Relaxed surfaces of Sn4NiRh (I422)

Miller indices refer to the conventional cell with roughly a = 6.4 Å, c = 5.6 Å. A slab's termination, or an adsorbate's site, needn't be the most stable one. Unless it was free, the lattice is the bulk crystal's, which may come from another functional.

A (110) slab with Sn2 beyond the crystal's formula (Ni3Rh3Sn14), relaxed in r2SCAN:
20
Lattice="5.3316 0 0 -2.4246 4.7484 0 0 0 27.9815" pbc="T T F"
Sn 0.105 1.529 7.172
Sn 2.802 3.219 7.172
Sn 2.666 0 8.507
Rh 1.454 2.374 9.538
Ni 0 0 9.579
Sn -1.212 2.374 10.129
Sn 1.416 0.765 11.736
Sn 1.491 3.984 11.736
Sn -1.212 2.374 13.158
Rh 0 0 13.991
Ni 1.454 2.374 13.991
Sn 2.666 0 14.823
Sn 0.037 1.609 16.245
Sn 2.87 3.14 16.245
Sn 2.666 0 17.852
Ni 0 0 18.403
Rh 1.454 2.374 18.444
Sn -1.212 2.374 19.475
Sn 1.314 0.789 20.81
Sn 1.593 3.959 20.81

A (110) slab with Sn6 beyond the crystal's formula (Ni4Rh4Sn22), relaxed in r2SCAN:
30
Lattice="5.5676 0 0 0 9.0943 0 0 0 26.408" pbc="T T F"
Sn 4.176 2.274 7.167
Sn 1.415 0.695 8.626
Sn 1.369 3.852 8.626
Sn 4.103 5.255 8.61
Sn 4.248 8.386 8.61
Sn 1.392 6.821 9.969
Sn 4.176 2.274 10.085
Ni 5.553 0.031 11.008
Ni 2.799 4.516 11.008
Rh 5.546 4.573 10.964
Rh 2.806 9.068 10.964
Sn 1.392 2.274 11.604
Sn 4.176 6.821 11.67
Sn 4.156 0.805 13.239
Sn 4.196 3.743 13.239
Sn 1.412 5.352 13.169
Sn 1.372 8.29 13.169
Sn 1.392 2.274 14.738
Sn 4.176 6.821 14.804
Rh 0.022 0.026 15.444
Rh 2.762 4.521 15.444
Ni 0.015 4.578 15.4
Ni 2.769 9.063 15.4
Sn 1.392 6.821 16.323
Sn 4.176 2.274 16.439
Sn 1.464 0.708 17.798
Sn 1.319 3.839 17.798
Sn 4.153 5.242 17.782
Sn 4.198 8.399 17.782
Sn 1.392 6.821 19.241

A (110) slab with Sn4 beyond the crystal's formula (Ni2Rh2Sn12), relaxed in r2SCAN:
16
Lattice="5.3316 0 0 -2.4246 4.7484 0 0 0 26.408" pbc="T T F"
Sn 2.666 0 7.18
Sn 0.136 1.533 8.576
Sn 2.771 3.216 8.576
Sn 2.666 0 10.092
Ni 0 0 10.994
Rh 1.454 2.374 10.951
Sn -1.212 2.374 11.64
Sn 1.4 0.775 13.204
Sn 1.507 3.974 13.204
Sn -1.212 2.374 14.768
Ni 1.454 2.374 15.414
Rh 0 0 15.457
Sn 2.666 0 16.316
Sn 0.15 1.556 17.832
Sn 2.757 3.192 17.832
Sn 2.666 0 19.228
